Relaxed structures from a DFT study of Ni on Si's site at the Si core of the basal 30° Shockley partial in SiC (P63mc)

They can include metastable forms and reference structures, such as a clean host or a free molecule. Learned potentials proposed many of the starting structures, and made any amorphous part.

The defect in the dipole's cell (C448NiSi447, net moment 2 μB), relaxed in r2SCAN:
896
Lattice="19.1785 -20.1684 -0.681 18.2296 20.1684 0.7312 0 0 12.3107" pbc="T T T"
Si 11.869 0.265 0.047
Si 20.818 -2.198 0.136
C 15.396 -0.329 0.088
C 17.27 -17.957 0.185
Si 20.835 -17.332 0.191
C 20.888 -15.441 0.242
C 20.897 -5.352 0.247
Si 19.105 -4.727 0.232
C 19.052 -2.832 0.161
C 24.432 -2.8 0.188
Si 15.491 -2.218 0.194
Si 26.209 -2.137 0.198
C 15.552 -15.434 0.278
Si 19.113 -14.808 0.252
C 19.139 -12.912 0.284
C 24.5 -12.927 0.321
Si 15.583 -12.287 0.319
Si 20.92 -12.286 0.292
C 15.59 -10.402 0.323
C 20.93 -10.397 0.31
Si 17.367 -9.77 0.303
Si 22.713 -9.763 0.332
C 17.36 -7.877 0.287
C 22.705 -7.861 0.323
Si 15.581 -7.259 0.3
Si 20.918 -7.243 0.291
C 15.562 -5.374 0.273
Si 13.781 -4.755 0.312
Si 24.473 -4.696 0.282
C 13.742 -2.862 0.276
Si 10.25 -2.318 0.337
C 13.804 -12.903 0.36
C 10.255 -10.391 0.425
C 26.287 -10.404 0.39
Si 12.034 -9.774 0.374
C 12.031 -7.892 0.356
Si 10.252 -7.285 0.417
Si 26.285 -7.212 0.396
C 10.248 -5.413 0.421
C 26.281 -5.3 0.362
Si 28.071 -9.768 0.455
C 28.067 -7.856 0.48
Si 8.478 -4.785 0.495
Si 29.895 -4.699 0.545
C 8.486 -2.907 0.535
C 31.673 -5.351 0.597
C 29.94 -2.802 0.604
Si 4.998 -2.222 0.649
Si 8.667 0.247 0.592
C 3.219 -2.845 0.664
Si 31.753 -2.192 0.689
C 5.073 -0.328 0.748
C 31.88 -0.297 0.834
Si 3.325 0.312 0.775
Si 35.421 0.321 0.833
Si 30.142 0.344 0.908
C 3.425 2.202 0.871
Si 7.051 2.787 0.938
C 8.848 2.114 0.99
C 30.202 2.242 1.022
Si 33.739 2.846 0.956
C 7.09 4.685 0.997
Si 5.303 5.338 0.965
Si 7.112 7.86 1.046
Si 28.48 2.971 1.14
Si 10.7 5.296 1.124
Si 32.017 5.375 1.065
C 10.692 7.211 1.128
C 28.49 4.827 1.16
Si 26.71 5.42 1.239
C 26.707 7.297 1.23
Si 12.474 7.853 1.209
Si 28.486 7.905 1.17
C 12.465 9.753 1.219
Si 24.926 10.399 1.227
C 24.928 12.28 1.222
Si 12.473 12.923 1.249
C 24.998 2.252 1.315
C 12.499 4.684 1.26
C 23.182 4.753 1.322
Si 16.078 5.35 1.329
Si 21.405 5.372 1.343
C 16.053 7.246 1.285
C 21.384 7.264 1.31
Si 17.829 7.876 1.305
Si 23.154 7.896 1.284
C 17.818 9.765 1.293
C 23.149 9.776 1.265
Si 14.249 10.39 1.263
Si 19.597 10.399 1.292
C 14.253 12.291 1.283
C 19.603 12.292 1.299
Si 17.827 12.915 1.308
Si 23.158 12.908 1.269
C 17.852 14.804 1.339
C 23.173 14.791 1.3
Si 16.081 15.438 1.338
Si 21.41 15.43 1.336
Si 25.074 0.352 1.437
C 14.342 2.19 1.424
C 19.707 2.216 1.429
Si 12.525 2.786 1.355
Si 17.919 2.837 1.428
Si 23.224 2.865 1.372
C 17.866 4.726 1.359
C 16.132 17.333 1.398
Si 17.922 17.963 1.415
C 23.343 -0.297 1.527
Si 19.807 0.321 1.536
C 18.002 19.858 1.491
C 18.06 -0.321 1.576
Si 14.453 0.299 1.601
C 19.93 -17.963 1.714
Si 18.166 -17.33 1.732
C 16.394 -2.845 1.733
C 21.73 -2.822 1.698
Si 18.15 -2.209 1.688
Si 23.501 -2.181 1.692
C 12.663 -0.351 1.695
C 18.214 -15.441 1.784
Si 16.445 -14.806 1.817
Si 21.791 -14.819 1.795
C 16.467 -12.913 1.847
C 21.815 -12.919 1.831
Si 18.246 -12.29 1.826
C 18.257 -10.401 1.84
Si 20.036 -9.769 1.847
C 14.692 -7.879 1.847
C 20.029 -7.873 1.831
Si 18.246 -7.251 1.819
C 18.225 -5.364 1.783
C 23.581 -5.335 1.824
Si 16.441 -4.738 1.794
Si 21.782 -4.717 1.78
C 27.207 -2.722 1.818
Si 12.828 -2.234 1.808
Si 12.92 -12.275 1.909
Si 23.603 -12.295 1.86
C 12.925 -10.397 1.904
C 23.607 -10.398 1.879
Si 14.699 -9.77 1.864
Si 25.392 -9.761 1.92
C 25.387 -7.849 1.925
Si 12.912 -7.265 1.883
Si 23.596 -7.232 1.867
C 12.893 -5.379 1.867
Si 11.113 -4.758 1.943
Si 27.191 -4.655 1.906
Si 9.363 -9.775 1.973
C 9.361 -7.899 1.961
Si 7.588 -7.277 2.021
Si 28.965 -7.224 2.036
C 7.597 -5.401 2.045
C 11.067 -2.832 1.951
C 28.976 -5.318 2.053
Si 5.838 -4.751 2.104
Si 7.665 -2.26 2.117
Si 29.052 -2.159 2.144
Si 32.581 -4.722 2.16
C 5.876 -2.857 2.163
C 32.632 -2.825 2.227
Si 2.347 -2.21 2.214
C 7.827 -0.368 2.195
Si 34.431 -2.202 2.264
C 2.419 -0.315 2.291
Si 0.666 0.316 2.312
Si 6.026 0.286 2.277
Si 27.635 0.55 2.346
C 34.521 -0.306 2.361
Si 32.762 0.329 2.399
C 6.126 2.173 2.445
Si 4.344 2.818 2.429
C 29.274 -0.293 2.453
C 32.845 2.219 2.49
C 4.394 4.711 2.487
Si 9.782 2.727 2.62
Si 31.092 2.861 2.562
C 9.792 4.645 2.627
C 31.124 4.75 2.61
Si 8.001 5.308 2.561
C 8.007 7.221 2.59
C 27.62 2.369 2.703
Si 29.369 5.418 2.691
C 29.374 7.296 2.7
Si 9.793 7.849 2.657
C 9.787 9.755 2.684
Si 11.57 10.392 2.748
Si 25.852 2.918 2.824
C 25.827 4.791 2.797
Si 13.397 5.329 2.801
Si 24.054 5.397 2.844
C 13.377 7.231 2.762
C 24.043 7.282 2.82
Si 15.156 7.866 2.812
Si 20.494 7.884 2.846
Si 25.817 7.903 2.776
C 15.145 9.759 2.808
C 20.486 9.77 2.83
C 25.814 9.777 2.758
Si 16.926 10.394 2.829
Si 22.262 10.402 2.809
C 11.569 12.3 2.774
C 16.932 12.291 2.842
C 22.267 12.29 2.81
Si 15.153 12.915 2.831
Si 20.495 12.914 2.839
C 11.608 2.135 2.897
C 22.357 2.23 2.93
C 15.192 4.713 2.869
C 20.528 4.736 2.894
Si 18.746 5.361 2.891
C 18.721 7.255 2.851
C 15.178 14.807 2.862
C 20.516 14.801 2.869
Si 18.749 15.435 2.887
C 18.795 17.329 2.944
C 26.055 -0.247 2.99
Si 22.446 0.335 3.047
C 17.039 2.206 2.976
Si 15.24 2.824 2.951
Si 20.577 2.848 2.953
C 15.404 -0.334 3.133
C 20.7 -0.311 3.094
Si 17.15 0.311 3.09
C 19.05 -2.833 3.241
Si 20.815 -2.199 3.216
C 17.269 -17.959 3.262
Si 20.834 -17.342 3.265
C 20.884 -15.456 3.317
Si 19.111 -14.815 3.329
C 15.562 -5.374 3.347
C 20.895 -5.354 3.325
Si 19.104 -4.728 3.311
C 13.743 -2.866 3.333
C 24.449 -2.787 3.264
Si 15.492 -2.222 3.259
Si 26.237 -2.118 3.282
Si 11.793 0.255 3.296
C 15.551 -15.435 3.355
C 13.8 -12.904 3.435
C 19.13 -12.918 3.358
C 24.498 -12.927 3.399
Si 15.576 -12.287 3.391
Si 20.907 -12.293 3.382
C 15.588 -10.402 3.396
C 20.926 -10.403 3.393
Si 12.035 -9.774 3.45
Si 17.363 -9.769 3.377
Si 22.709 -9.768 3.414
C 12.032 -7.892 3.433
C 17.359 -7.877 3.362
C 22.704 -7.866 3.402
Si 15.581 -7.259 3.376
Si 20.917 -7.245 3.368
C 26.282 -5.3 3.438
Si 13.782 -4.757 3.384
Si 24.479 -4.69 3.359
C 10.255 -10.389 3.504
C 26.286 -10.405 3.469
Si 28.07 -9.769 3.533
Si 10.252 -7.287 3.485
Si 26.284 -7.213 3.473
C 10.247 -5.416 3.491
C 28.067 -7.856 3.557
Si 8.476 -4.791 3.584
Si 29.894 -4.7 3.627
C 8.474 -2.918 3.645
Si 10.229 -2.317 3.598
C 31.672 -5.351 3.675
C 3.22 -2.845 3.736
C 29.936 -2.803 3.694
Si 5 -2.223 3.719
Si 31.748 -2.187 3.773
C 5.083 -0.329 3.791
Si 3.329 0.309 3.833
Si 8.594 0.261 3.841
C 31.861 -0.293 3.93
Si 35.423 0.319 3.911
C 3.428 2.198 3.946
Si 30.102 0.352 4.003
Si 7.037 2.8 4.023
Si 33.739 2.845 4.033
Si 5.3 5.338 4.045
C 8.814 2.137 4.086
C 30.205 2.24 4.106
C 7.084 4.693 4.077
Si 32.017 5.374 4.142
Si 7.112 7.86 4.125
C 10.219 -0.507 4.16
Si 28.475 2.928 4.227
C 28.486 4.803 4.242
Si 10.702 5.296 4.198
C 10.693 7.211 4.203
Si 28.486 7.907 4.248
C 12.505 4.688 4.331
Si 26.712 5.415 4.317
C 26.709 7.295 4.308
Si 12.475 7.852 4.285
C 12.466 9.753 4.296
C 23.149 9.776 4.343
Si 14.249 10.39 4.34
Si 24.926 10.4 4.304
C 24.929 12.281 4.299
Si 12.472 12.923 4.327
Si 23.158 12.908 4.345
C 24.998 2.261 4.389
Si 12.539 2.796 4.426
Si 23.224 2.866 4.447
C 17.865 4.725 4.437
C 23.182 4.754 4.399
Si 16.077 5.348 4.407
Si 21.405 5.373 4.42
C 16.053 7.245 4.363
C 21.384 7.265 4.387
Si 17.828 7.876 4.383
Si 23.154 7.897 4.361
C 17.818 9.765 4.37
Si 19.597 10.398 4.37
C 14.253 12.291 4.36
C 19.603 12.292 4.377
Si 17.828 12.914 4.386
C 17.853 14.804 4.417
C 23.174 14.791 4.373
Si 16.081 15.437 4.416
Si 21.41 15.43 4.411
Si 25.113 0.369 4.498
C 14.358 2.191 4.495
C 19.704 2.215 4.508
Si 17.916 2.835 4.506
C 16.132 17.333 4.476
Si 17.922 17.962 4.493
C 23.363 -0.289 4.588
Si 19.797 0.32 4.616
C 18.003 19.857 4.571
C 18.042 -0.32 4.657
Si 14.538 0.298 4.663
C 19.933 -17.965 4.793
Si 18.167 -17.334 4.809
C 16.383 -2.841 4.812
C 21.734 -2.82 4.772
Si 18.143 -2.208 4.766
Si 23.506 -2.174 4.764
C 12.848 -0.366 4.751
C 18.213 -15.447 4.859
Si 16.444 -14.806 4.894
Si 21.795 -14.836 4.865
C 21.842 -12.971 4.87
C 16.454 -12.912 4.919
Si 18.235 -12.284 4.894
C 18.248 -10.398 4.915
Si 14.705 -9.776 4.943
Si 20.027 -9.776 4.929
C 14.704 -7.892 4.925
C 20.025 -7.869 4.907
Si 18.243 -7.251 4.897
Si 23.597 -7.231 4.943
C 12.927 -5.418 4.944
C 18.221 -5.362 4.861
C 23.582 -5.335 4.897
Si 16.435 -4.736 4.872
Si 21.784 -4.717 4.856
C 27.198 -2.731 4.898
Si 12.874 -2.261 4.882
Si 12.922 -12.274 4.987
Si 23.605 -12.298 4.953
C 12.927 -10.396 4.982
C 23.605 -10.401 4.961
Si 25.391 -9.762 4.999
C 9.364 -7.891 5.04
C 25.388 -7.849 5.002
Si 12.929 -7.286 4.96
Si 11.153 -4.838 5.018
Si 27.189 -4.658 4.984
C 11.167 -3.009 5.02
Si 9.365 -9.771 5.052
Si 7.587 -7.278 5.1
Si 28.965 -7.226 5.114
C 7.589 -5.406 5.125
C 28.973 -5.322 5.131
Si 5.828 -4.757 5.183
Si 32.583 -4.724 5.237
C 5.843 -2.871 5.242
Si 7.602 -2.253 5.198
Si 29.022 -2.148 5.223
C 32.637 -2.828 5.302
Si 2.354 -2.211 5.292
Si 34.434 -2.202 5.341
C 7.616 -0.36 5.295
C 2.438 -0.316 5.368
C 34.527 -0.307 5.437
Si 0.675 0.314 5.391
Si 5.93 0.299 5.368
C 29.162 -0.262 5.514
Si 32.774 0.331 5.468
C 6.105 2.183 5.525
Si 4.338 2.822 5.509
C 32.849 2.221 5.569
Si 31.097 2.863 5.637
C 4.396 4.706 5.566
Si 8.006 5.308 5.637
Si 9.802 2.739 5.688
C 9.8 4.652 5.703
C 31.127 4.752 5.687
C 8.013 7.221 5.666
Si 9.796 7.848 5.733
C 27.591 2.372 5.776
Si 29.371 5.421 5.761
C 13.375 7.229 5.841
C 29.376 7.297 5.775
C 9.788 9.755 5.76
C 25.815 9.779 5.835
Si 11.57 10.392 5.825
C 10.245 -0.516 5.899
Si 25.837 2.929 5.899
C 15.191 4.713 5.949
C 25.822 4.798 5.876
Si 13.395 5.325 5.882
Si 24.051 5.4 5.922
C 18.722 7.255 5.928
C 24.042 7.284 5.898
Si 15.155 7.865 5.89
Si 20.494 7.884 5.924
Si 25.817 7.904 5.853
C 15.144 9.758 5.885
C 20.486 9.77 5.907
Si 16.926 10.394 5.907
Si 22.262 10.402 5.887
C 11.57 12.3 5.851
C 16.932 12.29 5.92
C 22.268 12.291 5.888
Si 15.153 12.914 5.909
Si 20.496 12.915 5.916
C 15.179 14.806 5.939
C 20.518 14.802 5.947
C 25.948 -0.285 6.046
C 11.639 2.154 5.957
C 22.36 2.23 6.007
Si 15.237 2.823 6.032
Si 20.579 2.847 6.03
C 20.529 4.736 5.971
Si 18.747 5.361 5.968
Si 18.75 15.435 5.965
C 18.798 17.33 6.022
Si 22.458 0.335 6.115
Si 27.59 0.554 6.14
C 17.036 2.206 6.058
C 15.396 -0.329 6.244
C 20.708 -0.311 6.167
Si 11.87 0.265 6.203
Si 17.146 0.312 6.188
C 17.27 -17.958 6.342
Si 20.834 -17.34 6.347
C 19.052 -2.832 6.316
C 24.432 -2.8 6.343
Si 15.491 -2.218 6.35
Si 20.818 -2.199 6.291
C 15.553 -15.433 6.435
C 20.887 -15.447 6.398
Si 19.114 -14.807 6.395
C 19.073 -12.924 6.413
Ni 20.921 -12.274 6.45
C 17.36 -7.875 6.443
Si 20.916 -7.246 6.447
C 15.561 -5.374 6.428
C 20.896 -5.353 6.402
Si 19.105 -4.727 6.387
Si 24.473 -4.696 6.437
C 13.742 -2.862 6.432
Si 26.209 -2.137 6.353
C 13.804 -12.903 6.516
C 24.515 -12.932 6.478
Si 15.583 -12.287 6.474
C 15.589 -10.402 6.479
C 26.29 -10.404 6.546
C 20.918 -10.324 6.493
Si 12.035 -9.774 6.53
Si 17.365 -9.768 6.458
Si 22.714 -9.768 6.498
C 12.032 -7.892 6.511
C 22.708 -7.857 6.48
Si 15.58 -7.259 6.455
C 26.281 -5.299 6.516
Si 13.781 -4.755 6.467
Si 10.25 -2.319 6.492
C 10.256 -10.391 6.581
Si 28.073 -9.768 6.61
C 28.067 -7.856 6.635
Si 10.252 -7.286 6.572
Si 26.285 -7.211 6.551
C 10.249 -5.414 6.577
Si 8.479 -4.786 6.651
Si 29.895 -4.699 6.7
C 8.486 -2.908 6.69
Si 8.668 0.246 6.747
C 31.673 -5.351 6.752
C 3.219 -2.846 6.82
C 29.94 -2.801 6.759
Si 4.998 -2.223 6.805
Si 31.753 -2.192 6.844
C 5.074 -0.33 6.903
Si 3.325 0.309 6.931
C 31.88 -0.297 6.989
Si 35.421 0.32 6.99
C 3.426 2.198 7.027
Si 30.142 0.344 7.063
C 8.85 2.113 7.145
Si 7.053 2.784 7.094
Si 33.74 2.846 7.112
Si 5.309 5.332 7.12
C 30.202 2.243 7.178
C 7.095 4.682 7.152
Si 32.018 5.375 7.221
Si 7.121 7.859 7.201
Si 28.48 2.972 7.295
C 28.49 4.827 7.316
Si 10.7 5.296 7.279
C 10.693 7.211 7.282
Si 28.487 7.904 7.326
C 12.499 4.683 7.415
Si 26.71 5.42 7.394
C 16.053 7.246 7.44
C 26.708 7.298 7.386
Si 12.475 7.853 7.363
Si 23.154 7.896 7.439
C 12.466 9.753 7.373
C 17.818 9.765 7.448
C 23.149 9.776 7.421
Si 14.249 10.39 7.418
Si 19.597 10.399 7.448
Si 24.926 10.399 7.382
C 14.254 12.29 7.438
C 24.928 12.28 7.378
Si 12.473 12.923 7.405
Si 23.158 12.908 7.424
C 24.998 2.252 7.47
Si 12.526 2.786 7.511
Si 23.224 2.865 7.527
C 17.866 4.726 7.515
C 23.182 4.753 7.477
Si 16.078 5.35 7.484
Si 21.405 5.372 7.498
C 21.384 7.264 7.465
Si 17.829 7.876 7.46
C 19.603 12.292 7.455
Si 17.827 12.914 7.463
C 17.852 14.804 7.494
C 23.173 14.791 7.455
Si 16.081 15.438 7.493
Si 21.41 15.43 7.492
Si 25.074 0.353 7.592
C 14.342 2.19 7.579
C 19.707 2.216 7.584
Si 17.919 2.837 7.583
C 16.132 17.333 7.554
Si 17.922 17.962 7.571
C 18.002 19.857 7.648
C 18.059 -0.321 7.731
C 23.343 -0.297 7.683
Si 19.807 0.321 7.691
Si 18.15 -2.209 7.843
Si 23.501 -2.181 7.847
Si 14.453 0.299 7.757
C 19.931 -17.961 7.873
Si 18.168 -17.328 7.888
C 18.218 -15.436 7.939
Si 21.804 -14.81 7.937
C 18.222 -5.359 7.938
Si 16.439 -4.736 7.949
Si 21.782 -4.717 7.934
C 16.393 -2.844 7.889
C 21.73 -2.821 7.853
C 12.663 -0.351 7.85
Si 16.449 -14.802 7.971
C 16.471 -12.909 8.004
C 21.88 -12.921 8.02
Si 18.26 -12.274 7.981
Si 23.632 -12.286 8.015
C 18.254 -10.39 7.999
C 23.619 -10.392 8.037
Si 14.7 -9.77 8.021
Si 20.028 -9.749 8.013
C 14.693 -7.879 8.003
C 20.023 -7.853 7.995
Si 12.912 -7.265 8.038
Si 18.243 -7.245 7.977
Si 23.599 -7.229 8.023
C 12.893 -5.379 8.023
C 23.582 -5.333 7.979
C 27.207 -2.721 7.973
Si 12.828 -2.234 7.963
Si 12.923 -12.274 8.066
C 12.926 -10.397 8.06
Si 9.363 -9.774 8.129
Si 25.4 -9.756 8.077
C 9.361 -7.899 8.117
C 25.39 -7.846 8.081
Si 11.113 -4.758 8.099
Si 27.191 -4.654 8.061
C 11.067 -2.832 8.106
Si 7.588 -7.277 8.177
Si 28.966 -7.224 8.192
C 7.597 -5.401 8.2
C 28.976 -5.318 8.208
Si 5.838 -4.751 8.26
Si 32.581 -4.722 8.315
C 5.876 -2.857 8.318
Si 7.665 -2.26 8.272
Si 29.052 -2.159 8.299
C 32.632 -2.825 8.382
Si 2.347 -2.21 8.37
Si 34.431 -2.201 8.42
C 7.827 -0.369 8.35
C 2.419 -0.315 8.447
Si 6.026 0.285 8.432
C 34.521 -0.306 8.518
Si 0.667 0.317 8.469
Si 27.635 0.55 8.502
C 29.274 -0.293 8.608
Si 32.762 0.33 8.554
C 6.128 2.172 8.6
C 32.845 2.22 8.647
Si 4.347 2.816 8.583
C 4.402 4.707 8.64
Si 31.093 2.862 8.718
Si 8.005 5.308 8.717
C 8.015 7.221 8.745
Si 9.783 2.726 8.776
C 9.794 4.645 8.782
C 31.125 4.75 8.766
Si 29.37 5.419 8.847
Si 9.797 7.849 8.812
C 9.789 9.755 8.838
C 27.62 2.369 8.858
C 13.377 7.231 8.918
C 29.376 7.296 8.857
Si 25.817 7.903 8.931
C 25.815 9.777 8.913
Si 11.571 10.392 8.903
C 11.57 12.3 8.929
Si 25.852 2.918 8.979
C 15.192 4.713 9.024
C 20.528 4.736 9.049
C 25.827 4.791 8.952
Si 13.397 5.329 8.956
Si 18.746 5.361 9.046
Si 24.054 5.397 9
C 18.721 7.255 9.006
C 24.043 7.282 8.976
Si 15.155 7.866 8.967
Si 20.494 7.884 9.001
C 15.145 9.759 8.963
C 20.486 9.77 8.985
Si 16.926 10.394 8.985
Si 22.262 10.402 8.964
C 16.932 12.291 8.998
C 22.267 12.29 8.966
Si 15.153 12.915 8.986
Si 20.495 12.914 8.994
C 15.178 14.807 9.017
C 20.516 14.801 9.025
Si 18.749 15.435 9.042
C 26.055 -0.247 9.146
C 11.609 2.135 9.053
C 17.039 2.206 9.132
C 22.357 2.23 9.086
Si 15.24 2.824 9.107
Si 20.577 2.848 9.108
C 18.795 17.329 9.1
C 20.7 -0.311 9.25
Si 17.15 0.311 9.245
Si 22.446 0.336 9.203
C 15.404 -0.333 9.288
C 17.27 -17.955 9.418
Si 20.838 -17.331 9.42
C 19.05 -2.831 9.397
C 24.449 -2.786 9.419
Si 15.491 -2.221 9.415
Si 20.815 -2.198 9.371
Si 26.237 -2.117 9.437
C 15.554 -15.432 9.511
C 20.892 -15.436 9.472
Si 19.117 -14.803 9.481
C 19.144 -12.907 9.514
Si 20.924 -12.271 9.512
C 20.931 -10.386 9.546
Si 17.364 -9.767 9.537
C 17.358 -7.875 9.52
Si 15.58 -7.259 9.533
Si 20.917 -7.237 9.527
C 15.561 -5.374 9.503
C 20.896 -5.348 9.482
Si 13.782 -4.757 9.54
Si 19.104 -4.726 9.466
Si 24.479 -4.689 9.515
C 13.742 -2.866 9.489
Si 11.793 0.255 9.451
C 13.806 -12.903 9.593
C 24.517 -12.923 9.559
Si 15.585 -12.285 9.553
C 15.589 -10.401 9.555
C 26.293 -10.402 9.624
Si 12.035 -9.774 9.606
Si 22.715 -9.759 9.565
C 12.032 -7.892 9.588
C 22.705 -7.859 9.557
Si 10.252 -7.287 9.64
Si 26.287 -7.21 9.628
C 10.247 -5.416 9.647
C 26.283 -5.299 9.593
C 10.255 -10.389 9.659
Si 28.074 -9.767 9.688
C 28.068 -7.855 9.712
Si 8.476 -4.791 9.739
C 31.672 -5.351 9.831
Si 29.893 -4.7 9.782
C 8.474 -2.918 9.801
C 29.936 -2.803 9.849
Si 10.229 -2.317 9.753
C 3.22 -2.845 9.892
Si 4.999 -2.222 9.874
Si 31.748 -2.187 9.929
C 5.082 -0.327 9.947
Si 3.329 0.311 9.988
Si 8.594 0.262 9.996
C 31.86 -0.293 10.085
Si 35.423 0.322 10.067
C 3.429 2.202 10.101
Si 30.102 0.352 10.158
C 8.814 2.138 10.241
Si 7.038 2.802 10.178
Si 33.74 2.847 10.188
C 7.085 4.694 10.232
Si 5.304 5.343 10.198
C 10.219 -0.507 10.315
C 30.205 2.24 10.261
Si 32.019 5.375 10.297
Si 7.122 7.861 10.281
Si 28.474 2.928 10.382
C 28.486 4.803 10.398
Si 10.702 5.297 10.354
C 10.693 7.212 10.359
Si 12.475 7.852 10.441
Si 28.486 7.907 10.404
C 24.998 2.262 10.544
C 12.505 4.688 10.487
Si 26.712 5.415 10.473
C 16.052 7.245 10.518
C 21.384 7.265 10.542
C 26.709 7.295 10.463
Si 17.828 7.876 10.538
Si 23.153 7.897 10.516
C 12.466 9.753 10.451
C 17.818 9.765 10.526
C 23.149 9.776 10.498
Si 14.249 10.39 10.496
Si 19.597 10.398 10.525
Si 24.926 10.4 10.459
C 14.253 12.291 10.516
C 19.603 12.292 10.533
C 24.928 12.281 10.454
Si 12.473 12.923 10.482
Si 17.827 12.914 10.541
Si 23.158 12.908 10.5
C 23.174 14.792 10.528
Si 12.539 2.796 10.582
Si 23.224 2.866 10.602
C 17.865 4.725 10.593
C 23.182 4.754 10.554
Si 16.077 5.348 10.562
Si 21.405 5.373 10.575
C 17.852 14.804 10.572
Si 16.081 15.438 10.571
Si 21.41 15.431 10.567
C 16.133 17.333 10.631
Si 17.922 17.963 10.649
C 23.363 -0.288 10.743
Si 25.113 0.37 10.653
C 14.358 2.191 10.651
C 19.704 2.216 10.663
Si 17.916 2.835 10.662
C 18.003 19.858 10.727
C 18.042 -0.319 10.812
Si 14.537 0.298 10.819
Si 19.797 0.32 10.771
C 19.935 -17.958 10.947
C 21.735 -2.818 10.929
Si 18.143 -2.208 10.922
Si 23.506 -2.173 10.919
C 12.848 -0.366 10.907
Si 18.168 -17.328 10.965
C 18.218 -15.437 11.016
Si 21.791 -14.808 11.024
C 18.221 -5.361 11.016
Si 16.435 -4.736 11.028
Si 21.785 -4.713 11.012
C 16.383 -2.841 10.967
Si 12.874 -2.261 11.037
Si 16.447 -14.804 11.05
C 16.471 -12.91 11.082
C 21.819 -12.91 11.059
Si 12.923 -12.273 11.143
Si 18.252 -12.286 11.06
Si 23.61 -12.292 11.088
C 12.926 -10.396 11.138
C 18.258 -10.398 11.073
C 23.611 -10.395 11.11
Si 14.704 -9.775 11.099
Si 20.037 -9.762 11.08
C 14.703 -7.892 11.081
C 20.028 -7.867 11.066
Si 12.928 -7.285 11.116
Si 18.244 -7.249 11.053
Si 23.598 -7.229 11.098
C 12.927 -5.418 11.1
C 23.583 -5.334 11.053
Si 27.189 -4.658 11.14
C 27.198 -2.731 11.054
Si 9.364 -9.771 11.207
Si 25.395 -9.759 11.152
C 9.364 -7.891 11.195
C 25.389 -7.847 11.157
Si 11.153 -4.837 11.173
C 11.167 -3.008 11.176
Si 7.587 -7.278 11.256
Si 28.966 -7.225 11.27
C 7.589 -5.406 11.28
C 28.973 -5.322 11.287
Si 5.828 -4.756 11.338
Si 32.583 -4.724 11.392
C 5.843 -2.87 11.398
Si 7.602 -2.252 11.354
Si 2.354 -2.209 11.447
Si 29.022 -2.148 11.378
C 32.637 -2.828 11.457
Si 34.433 -2.201 11.496
C 7.615 -0.358 11.45
C 2.438 -0.314 11.523
Si 0.675 0.318 11.545
Si 5.929 0.303 11.523
C 34.527 -0.306 11.592
Si 32.774 0.331 11.623
C 29.162 -0.262 11.669
C 6.101 2.188 11.68
C 32.849 2.221 11.723
Si 4.334 2.832 11.663
C 4.389 4.722 11.719
Si 9.801 2.74 11.843
Si 31.096 2.864 11.792
C 31.127 4.752 11.842
Si 8.005 5.31 11.794
C 8.014 7.222 11.825
C 27.591 2.372 11.932
C 9.799 4.652 11.859
Si 29.371 5.421 11.916
C 29.376 7.297 11.93
Si 9.797 7.849 11.891
C 9.789 9.755 11.917
C 25.822 4.798 12.031
Si 13.395 5.326 12.037
C 13.375 7.229 11.997
Si 15.155 7.865 12.045
Si 25.817 7.904 12.008
C 15.144 9.758 12.041
C 25.815 9.779 11.99
Si 11.571 10.392 11.981
Si 22.262 10.402 12.042
C 11.57 12.3 12.007
C 22.268 12.291 12.043
C 10.245 -0.515 12.055
C 11.639 2.154 12.112
Si 25.837 2.929 12.054
C 15.191 4.713 12.105
C 20.529 4.736 12.126
Si 18.747 5.361 12.123
Si 24.051 5.4 12.077
C 18.722 7.255 12.084
C 24.041 7.284 12.053
Si 20.494 7.884 12.079
C 20.486 9.77 12.063
Si 16.926 10.394 12.062
C 16.932 12.29 12.075
Si 15.153 12.914 12.064
Si 20.496 12.915 12.072
C 15.179 14.806 12.095
C 20.518 14.802 12.102
Si 18.75 15.436 12.12
C 25.948 -0.285 12.202
C 17.036 2.207 12.214
C 22.36 2.23 12.163
Si 15.237 2.823 12.187
Si 20.579 2.847 12.186
C 18.798 17.33 12.177
C 20.708 -0.31 12.323
Si 17.146 0.312 12.343
Si 22.458 0.336 12.27
Si 27.59 0.554 12.295
